Relaxed surfaces of WSe2 (P63/mmc)

Miller indices refer to the conventional cell with roughly a = 3.3 Å, c = 13.0 Å. A slab's termination, or an adsorbate's site, needn't be the most stable one. Unless it was free, the lattice is the bulk crystal's, which may come from another functional.

A (0001) slab (8 Se and 4 W atoms), relaxed in r2SCAN+rVV10 with the first 6 atoms held:
12
Lattice="3.3026 0 0 -1.6513 2.8601 0 0 0 37.9062" pbc="T T F"
Se 0 1.907 13.983
W 1.651 0.953 15.647
Se 0 1.907 17.31
Se 1.651 0.953 20.596
W 0 1.907 22.26
Se 1.651 0.953 23.923
Se 1.651 0.953 7.383
W 0 1.907 9.046
Se 1.651 0.953 10.711
Se 0 1.907 27.195
W 1.651 0.953 28.86
Se 0 1.907 30.523
